Relaxed structures: amorphous As42Ge24Te34

A learned potential made each cell by melting and quenching, and DFT then relaxed it at 0 K.

A cell of the glass, with its volume free (As42Ge24Te34), relaxed in r2SCAN+rVV10:
100
Lattice="14.2142 0 0 0 14.2142 0 0 0 14.2142" pbc="T T T"
Ge 6.154 10.277 0.319
As 3.977 1.21 0.736
Ge 3.988 8.947 0.672
As 13.893 6.473 0.834
As 1.214 12 1.047
Ge 5.853 5.516 1.098
As 11.709 5.292 1.17
Ge 8.59 8.347 1.265
As 0.212 1.26 1.404
Te 7.958 1.769 1.513
Ge 10.57 1.805 1.532
Te 11.584 13.45 1.611
Ge 7.803 13.211 1.735
Ge 1.266 3.533 1.78
Te 11.151 8.748 1.809
Te 3.5 6.733 2.049
Te 8.137 6.032 2.274
As 1.829 13.906 2.468
As 3.382 2.688 2.568
Te 7.235 10.132 2.697
Te 3.125 10.636 2.671
Ge 5.576 3.709 3.073
As 13.471 11.21 3.25
Ge 12.233 4.815 3.499
Te 5.725 13.358 3.535
Te 0.906 9.13 3.569
Te 11.136 2.498 3.994
Te 0.572 4.752 3.976
Te 10.394 12.831 4.119
Ge 5.773 1.576 4.453
As 0.95 12.662 4.509
As 10.798 6.406 4.786
As 4.602 7.39 5.137
As 11.865 10.669 5.091
Ge 4.932 4.903 5.239
Te 13.995 0.625 5.328
As 8.199 4.193 5.297
As 3.676 1.031 5.659
Te 8.465 8.493 5.725
As 7.712 1.833 6.032
Te 12.739 7.717 5.966
As 10.394 4.433 6.403
Te 3.117 3.447 6.501
As 2.534 7.559 6.531
Te 6.337 12.372 6.835
As 6.672 5.144 7.001
As 6.323 7.598 6.962
Te 13.697 11.131 7.036
Te 3.314 9.993 7.127
Te 13.614 4.257 7.396
Ge 13.021 13.598 7.42
Ge 5.009 0.311 7.614
As 10.397 1.637 7.585
As 10.586 13.436 7.603
As 9.744 9.714 7.729
As 6.374 2.38 8.05
Ge 11.291 7.698 8.319
As 1.526 1.57 8.486
As 3.235 6.128 8.475
Ge 12.346 2.405 8.922
Te 9.394 4.903 8.929
Ge 8.55 2.063 9.296
Ge 1.005 5.237 9.272
Ge 6.719 11.555 9.323
Te 13.827 8.682 9.415
Te 3.168 13.92 9.415
As 13.784 0.471 9.499
Te 7.983 9.304 9.614
As 2.761 9.934 9.67
As 3.952 7.795 10.12
Ge 10.529 12.945 10.082
As 11.752 4.416 10.211
As 10.895 10.57 10.573
Te 8.017 13.56 10.566
Te 1.313 3.058 10.692
As 13.335 10.868 10.956
Te 4.738 11.184 11.009
As 0.01 6.649 11.071
As 4.151 4.38 11.251
As 6.301 5.634 11.511
Ge 2.292 7.239 11.857
Te 8.64 2.403 12.083
Te 11.758 14.16 12.095
Ge 10.658 4.06 12.368
Te 10.226 6.764 12.371
Te 4.91 2.104 12.476
As 10.328 10.557 12.983
Te 1.87 13.032 12.971
As 7.569 8.746 13.188
Ge 6.762 3.945 13.316
As 5.712 7.204 13.321
Te 1.96 9.401 13.269
As 12.758 10.268 13.317
As 3.073 5.444 13.369
Ge 9.786 13.012 13.634
As 1.784 1.321 13.717
Ge 12.272 7.867 13.727
As 0.715 4.602 13.752
Te 6.061 12.743 13.865
As 12.081 3.139 14.194

A cell of the glass, with its volume free (As42Ge24Te34), relaxed in r2SCAN+rVV10:
100
Lattice="14.3794 0 0 0 14.3794 0 0 0 14.3794" pbc="T T T"
As 4.559 1.251 0.527
As 1.944 4.061 0.476
As 13.47 12.689 0.656
As 12.679 4.67 0.796
As 7.053 3.597 0.906
Te 5.014 6.752 0.864
Te 6.623 13.942 0.896
As 1.048 1.808 1.078
Te 9.656 12.691 1.086
As 0.403 5.891 1.198
As 11.754 11.05 1.175
Ge 8.327 1.586 1.311
As 13.125 2.439 1.789
Ge 8.859 6.975 1.901
Ge 3.856 4.668 1.97
Te 0.951 9.225 1.95
As 6.347 10.005 2.181
As 5.292 2.74 2.407
Ge 0.601 12.746 2.564
As 8.657 9.316 2.744
Te 3.414 12.528 2.744
As 4.764 8.303 3.05
Te 11.14 6.634 3.154
As 7.301 5.511 3.266
Te 9.549 1.626 3.585
As 1.6 1.967 3.557
Ge 0.532 5.388 3.65
As 11.985 10.552 3.591
Ge 9.47 13.352 3.572
As 0.054 10.72 3.862
As 13.863 3.184 4.039
Ge 5.607 11.557 3.963
As 11.766 12.906 4.29
Te 3.028 5.364 4.356
As 7.151 13.438 4.533
As 0.409 14.376 4.467
As 6.188 7.148 4.721
As 8.873 4.777 5.038
As 8.092 8.705 5.047
Ge 2.552 13.353 5.135
Te 13.74 6.964 5.42
As 9.867 7.014 5.598
Te 4.318 0.812 5.925
Te 4.546 10.147 6.048
Te 11.434 2.041 6.454
Te 6.795 4.115 6.593
Ge 11.46 12.422 6.641
As 1.445 7.717 6.81
Te 11.212 9.844 7.036
As 2.616 11.677 7.048
Te 7.358 12.61 7.014
As 0.628 10.103 7.137
Te 0.83 2.523 7.322
As 13.546 12.94 7.811
Ge 9.638 13.457 7.919
Ge 13.237 0.99 8.005
As 9.355 1.503 7.99
Ge 6.954 9.782 7.962
Ge 9.518 6.431 8.245
As 4.157 0.209 8.475
Te 3.657 4.404 8.843
As 0.831 6.385 8.831
As 11.473 4.92 8.859
Ge 7.425 5.189 8.914
Ge 9.318 10.154 8.869
Ge 2.626 2.041 9.168
Te 5.806 7.454 9.191
As 12.855 6.958 9.555
Ge 0.952 10.005 9.59
Te 6.184 1.122 9.879
Te 5.981 11.43 9.916
Ge 12.361 12.435 9.956
Te 2.343 12.156 10.132
As 9.861 12.286 10.062
Ge 10.431 1.764 10.217
Ge 5.772 3.738 10.215
As 2.162 7.949 10.205
As 12.897 1.81 10.278
Te 10.016 8.067 10.412
Te 9.941 4.244 10.951
Te 13.161 10.201 11.011
Te 2.232 1.6 11.747
As 5.798 7.567 11.809
Te 13.236 14.096 11.757
Te 9.328 0.249 12.037
Ge 13.248 6.53 12.003
Ge 5.984 10.056 12.086
As 2.625 4.155 12.3
Ge 8.234 7.74 12.396
As 5.102 4.406 12.551
Te 1.263 7.548 12.609
Te 13.394 3.988 12.739
Te 1.99 12.058 12.949
As 6.128 2.329 13.329
Te 8.311 10.139 13.365
Te 11.671 7.823 13.752
Te 10.119 2.189 13.873
As 9.533 6.208 13.917
Te 4.348 10.902 13.997
Ge 14.217 10.394 14.153

A cell of the glass, with its volume free (As42Ge24Te34), relaxed in r2SCAN+rVV10:
100
Lattice="14.419 0 0 0 14.419 0 0 0 14.419" pbc="T T T"
As 8.767 1.587 0.079
As 3.919 12.089 0.103
Ge 6.747 3.013 0.236
As 10.505 4.358 0.268
Te 2.492 2.387 0.642
As 10.92 6.824 0.68
As 7.465 8.258 0.708
As 7.55 10.75 0.77
Te 0.15 4.8 0.928
Te 11.622 10.112 1.042
Te 4.464 5.956 1.234
Te 5.145 14.051 1.452
Te 1.408 9.189 2.074
Ge 12.538 1.245 2.244
Ge 12.735 6.255 2.253
Ge 10.871 3.102 2.373
As 7.36 3.939 2.449
As 9.084 7.314 2.358
Ge 3.666 3.834 2.485
As 8.736 1.825 2.6
As 9.836 9.568 3.03
Te 4.995 9.775 3.001
Te 11.104 13.593 2.953
Ge 3.757 7.333 3.407
As 0.267 13.098 3.539
As 0.106 1.176 3.747
As 5.573 2.754 3.653
Te 13.762 8.217 3.667
Ge 2.684 10.323 4.068
As 2.655 12.791 4.089
Te 11.808 4.758 4.157
Te 7.234 13.036 4.228
Te 2.378 4.286 4.826
As 5.801 6.705 4.828
Ge 7.643 10.46 4.751
As 10.96 8.774 5.173
Ge 5.013 4.472 5.362
As 12.876 1.457 5.522
As 13.572 12.097 5.475
As 11.672 13.695 5.512
Te 2.84 1.356 5.745
Te 8.95 7.096 5.719
Te 9.044 1.981 5.787
Te 2.306 9.018 6.34
Ge 8.511 13.798 6.426
Ge 4.759 8.027 6.623
Te 9.854 10.827 6.623
Te 2.957 12.933 6.709
Te 6.114 10.255 7.045
Ge 0.392 13.186 7.338
As 5.884 3.692 7.518
As 14.193 1.163 7.569
As 11.961 4.283 7.612
Te 13.577 8.013 7.568
Ge 4.708 1.54 7.663
Ge 10.121 5.909 7.768
Ge 10.394 2.436 7.962
Ge 8.384 9.013 8.109
Te 6.436 14.094 8.159
Te 1.896 4.373 8.363
Te 11.92 0.467 8.85
Ge 4.323 4.732 9.082
Te 5.074 7.248 9.115
Te 11.22 7.968 9.056
As 8.44 5.156 9.417
As 0.939 7.817 9.509
As 8.672 2.696 9.655
Te 14.291 12.177 9.717
Te 3.183 1.187 9.814
As 12.412 4.931 9.949
Te 4.165 11.444 9.935
Ge 0.637 5.55 10.583
As 8.031 10.107 10.642
As 8.554 12.689 10.726
As 13.84 9.062 11.047
As 10.224 5.462 11.089
Ge 4.69 13.783 11.148
As 12.507 2.77 11.177
Te 5.013 3.272 11.245
Ge 3.272 8.805 11.32
Ge 2.007 12.039 11.269
As 7.1 0.029 11.652
As 10.06 3.047 11.733
As 6.761 8.101 11.668
As 9.962 9.381 12.001
Te 2.753 6.214 12.268
Te 13.111 7.099 12.623
Te 6.967 4.797 12.714
As 9.955 13.098 12.726
Te 1.204 10.077 12.832
As 2.915 13.715 12.893
As 8.68 7.546 13.123
As 4.997 8.849 13.215
As 5.9 11.134 13.262
Ge 12.687 3.588 13.647
Ge 9.65 10.899 13.874
As 7.893 13.766 13.985
As 4.781 1.529 14.089
Ge 0.977 7.134 14.059
Te 13.082 1.031 14.159

A cell of the glass, with its volume free (As42Ge24Te34), relaxed in r2SCAN+rVV10:
100
Lattice="14.451 0 0 0 14.451 0 0 0 14.451" pbc="T T T"
Te 2.953 1.429 0.167
Te 5.744 13.912 0.335
As 12.501 3.896 0.505
Te 10.196 7.253 0.621
As 7.109 10.512 0.637
As 8.108 12.819 0.783
Ge 3.87 8.696 1.034
As 0.346 4.454 1.292
As 4.727 11.016 1.313
Ge 12.567 6.587 1.934
Te 4.015 4.207 2.05
Te 7.971 4.86 2.232
Te 13.928 8.896 2.225
Te 10.693 0.653 2.385
Te 10.39 10.853 2.558
Ge 11.471 3.163 2.666
Te 0.073 13.329 2.68
As 8.04 9.741 2.828
As 0.727 2.624 2.969
Te 2.675 7.814 3.131
As 4.469 0.923 3.531
Ge 5.855 5.059 3.706
As 7.119 11.869 3.702
As 4.817 10.999 3.759
As 12.22 13.721 3.95
Te 7.009 0.909 4.141
As 2.419 4.032 4.131
Ge 9.782 4.346 4.134
Te 10.993 6.88 4.115
Te 5.261 7.604 4.193
As 13.262 3.319 4.345
Ge 3.77 13.148 4.47
Ge 1.303 12.898 4.93
As 12.599 10.477 5.329
Ge 12.981 1.137 5.404
As 3.675 2.338 5.458
As 0.634 10.6 5.726
As 0.588 6.725 5.778
As 5.684 3.757 5.877
Te 7.971 8.2 6.22
As 12.568 6.559 6.267
Te 7.357 11.682 6.355
As 7.085 0.082 6.599
Te 0.776 0.448 6.591
As 0.74 4.392 6.619
Ge 5.083 13.157 6.58
As 4.477 5.721 6.889
Te 11.007 1.13 7.109
As 12.005 8.823 7.06
As 12.462 12.268 7.071
Te 9.47 4.983 7.35
Te 3.54 9.304 7.471
Ge 1.282 7.912 7.897
As 0.109 11.355 8.03
Ge 2.645 4.626 8.148
Ge 11.239 3.388 8.359
Te 13.562 4.565 8.729
Ge 7.597 7.804 8.686
Te 10.481 11.791 8.717
As 3.237 2.324 8.811
As 13.752 9.144 8.782
As 5.764 6.071 9.003
Te 4.146 13.186 8.963
As 9.912 6.963 9.202
As 6.977 3.976 9.661
As 1.741 6.294 9.731
Te 7.142 10.222 9.685
Ge 3.504 10.723 9.664
Te 13.824 0.732 10.138
Te 8.281 1.035 10.236
Ge 4.926 2.835 10.501
Ge 1.651 1.892 10.637
Ge 3.98 6.539 10.687
As 10.698 2.965 10.754
Ge 11.863 10.812 10.818
Te 1.244 11.035 10.889
Ge 10.047 5.372 11.132
As 5.715 0.687 11.408
As 5.22 10.485 11.438
Te 9.909 8.996 11.51
As 13.06 2.703 11.66
As 1.026 3.932 11.855
Te 7.618 4.923 12.042
Te 2.856 0.075 12.177
Ge 4.447 8.325 12.316
Te 3.875 4.426 12.359
Ge 11.163 7.005 12.652
Te 11.138 12.696 12.719
As 8.836 0.891 12.813
Te 13.718 7.424 12.804
As 8.504 12.891 12.774
As 2.299 11.127 13.295
As 6.547 1.655 13.541
As 2.332 8.692 13.563
Te 14.213 11.769 13.796
As 13.055 1.647 13.912
Ge 0.814 2.756 14.013
Te 5.766 7.27 14.329
Ge 12.968 9.519 14.341
Ge 10.421 10.05 14.376

A cell of the glass, with its volume free (As42Ge24Te34), relaxed in r2SCAN+rVV10:
100
Lattice="14.3721 0 0 0 14.3721 0 0 0 14.3721" pbc="T T T"
Ge 11.87 9.561 0.055
As 7.85 2.773 0.198
As 14.165 1.431 0.48
Te 11.307 3.877 0.717
Ge 0.625 6.448 0.856
Te 9.44 9.303 1.047
As 5.847 3.551 1.466
As 1.691 13.026 1.49
As 8.682 13.165 1.525
Te 3.154 0.905 1.787
As 5.756 7.045 1.752
Te 12.465 14.31 1.865
Ge 8.583 1.212 2.001
As 6.321 12.423 2.13
Te 13.104 10.418 2.189
Ge 10.899 1.95 2.409
Ge 0.194 4.434 2.77
Te 3.355 7.197 2.912
Te 9.16 5.755 2.984
As 2.786 4.64 3.176
As 6.557 5.145 3.246
Ge 10.643 10.296 3.158
Te 3.719 10.757 3.184
Ge 5.177 14.359 3.176
As 9.722 12.557 3.714
Te 6.943 1.767 3.951
Te 13.055 6.275 4.056
Te 6.979 9.213 4.137
Ge 7.408 11.795 4.235
Te 14.225 2.337 4.582
Ge 11.624 2.579 4.657
Ge 10.934 4.942 4.816
Te 0.954 8.893 4.868
As 10.873 8.564 4.963
Te 0.596 13.137 4.985
Ge 3.726 8.68 5.236
Ge 2.992 12.203 5.173
As 3.214 4.031 5.49
As 4.424 14.156 5.513
As 8.59 8.176 5.909
Te 10.552 0.683 6.125
Te 6.583 13.034 6.424
Te 4.571 6.01 6.571
Te 7.965 4.178 6.817
As 1.184 4.705 6.808
As 11.805 10.004 6.813
As 10.163 5.685 7.029
Ge 14.059 8.953 7.082
Te 3.118 10.958 7.501
Ge 0.781 13.762 7.527
As 13.927 1.564 7.687
As 8.572 9.891 7.697
Ge 9.61 2.422 7.817
As 1.799 2.603 7.962
As 2.467 6.42 8.134
Te 13.289 6.619 8.088
Ge 6.036 10.05 8.085
As 11.455 3.992 8.326
Te 5.468 2.587 8.568
As 3.042 13.398 8.61
As 11.467 8.505 8.801
Te 13.485 12.215 8.776
As 0.575 10.111 9.133
As 8.939 8.04 9.184
Te 10.115 12.246 9.263
Te 5.649 7.722 9.464
As 8.634 1.186 9.662
As 3.138 5.303 10.245
Te 13.248 1.03 10.28
As 1.893 3.142 10.346
Te 6.352 11.781 10.292
Ge 10.699 0.173 10.517
As 3.901 1.628 10.491
As 6.527 4.134 10.477
Ge 13.083 9.174 10.624
Te 10.504 4.664 10.701
Ge 2.003 12.367 10.701
As 3.267 10.235 11.155
Ge 13.337 6.759 11.284
As 8.541 2.908 11.357
Ge 13.095 3.6 11.359
As 9.055 9.019 11.447
As 8.799 11.493 11.391
Ge 1.444 6.383 11.753
Ge 6.657 8.411 11.756
As 5.014 3.042 12.197
Te 12.158 11.019 12.247
As 5.434 10.546 12.399
As 2.67 13.846 12.632
Te 10.686 0.154 13.136
As 1.73 10.375 13.094
Te 6.442 1.034 13.163
Te 7.343 6.224 13.172
Ge 12.368 2.224 13.358
Te 1.268 4.464 13.554
Te 2.584 7.907 13.684
As 0.45 13.662 13.791
Te 12.621 7.063 13.912
As 3.274 11.992 14.234
As 5.1 5.463 14.317

A cell of the glass, with its volume free (As42Ge24Te34), relaxed in r2SCAN+rVV10:
100
Lattice="14.3222 0 0 0 14.3222 0 0 0 14.3222" pbc="T T T"
As 8.636 0.658 0.108
As 0.106 4.842 0.211
Ge 12.446 6.312 0.291
As 13.426 8.652 0.277
As 1.277 14.109 0.292
As 0.464 11.753 0.519
Ge 6.529 1.862 0.641
As 7.375 4.209 0.64
Te 12.402 1.342 0.731
Te 2.863 2.712 0.775
Te 9.673 10.336 0.84
Ge 10.005 2.664 0.858
Ge 10.941 12.999 0.917
Ge 5.431 5.639 1.088
As 6.044 8.065 1.242
Te 6.424 11.708 1.264
Ge 11.879 9.538 2.002
As 11.082 5.683 2.285
As 3.9 8.593 2.341
As 0.752 4.939 2.559
Te 5.397 1.122 2.869
Te 12.714 11.951 2.89
As 8.116 10.62 3.003
Ge 4.613 10.88 2.959
As 2.577 12.284 3.033
As 7.781 8.115 3.06
As 12.593 1.762 3.335
Ge 12.861 4.208 3.256
Te 0.35 7.434 3.336
As 9.371 14.285 3.307
Te 4.822 4.905 3.524
Ge 12.027 7.564 3.558
As 10.205 2.189 4.036
Ge 4.511 7.337 4.398
As 7.133 14.292 4.462
Te 1.489 10.433 4.584
As 1.567 1.128 4.966
Te 10.424 12.548 4.969
As 3.261 13.596 5.069
As 6.64 8.248 5.237
Te 5.872 10.764 5.297
As 7.395 2.18 5.552
Te 9.365 5.521 5.663
Te 13.498 4.444 5.753
As 14.155 13.844 5.814
Ge 11.11 7.433 5.861
Te 4.976 2.795 6.318
Te 2.758 7.067 6.337
As 10.769 1.594 6.484
As 1.654 12.227 6.488
Te 10.219 9.716 6.728
Ge 11.168 3.991 6.815
Ge 1.978 1.549 7.394
As 8.339 13.381 7.526
As 8.551 1.553 7.639
As 12.781 7.169 7.687
As 4.896 13.249 7.793
Te 13.929 0.695 8.148
Te 6.354 5.467 8.24
As 13.43 10.693 8.2
Te 1.961 4.077 8.299
Ge 4.288 1.248 8.364
Ge 4.444 7.264 8.408
Ge 5.3 9.667 8.442
As 11.602 9.104 8.881
Te 1.032 9.07 9.025
Te 10.438 12.771 8.989
Te 11.773 5.145 9.073
As 2.993 12.506 9.117
As 8.265 6.777 9.463
As 6.714 12.93 9.453
Te 7.656 9.311 9.551
As 0.025 12.069 10.103
Ge 3.59 6.346 10.593
Te 6.496 0.92 10.745
Ge 2.117 3.102 10.701
Te 4.378 10.901 10.746
Te 2.774 0.521 10.81
Te 10.626 2.123 10.949
Ge 0.266 10.012 11.366
Te 1.108 6.686 11.503
Te 9.356 12.374 11.524
As 12.825 13.385 11.509
As 4.185 4.15 11.573
Te 14.08 2.792 11.736
Ge 7.438 6.344 11.757
Ge 8.772 0.587 11.98
Ge 0.509 0.329 12.258
Te 5.189 7.685 12.255
As 7.573 3.981 12.503
As 11.182 6.007 12.485
As 12.4 9.639 12.548
Ge 10.024 3.811 12.904
Te 2.198 10.486 13.064
Te 9.206 7.534 13.27
As 4.6 1.549 13.443
As 12.692 11.916 13.473
Ge 3.595 4.922 13.864
Te 3.776 13.39 13.944
As 1.758 6.588 14.016
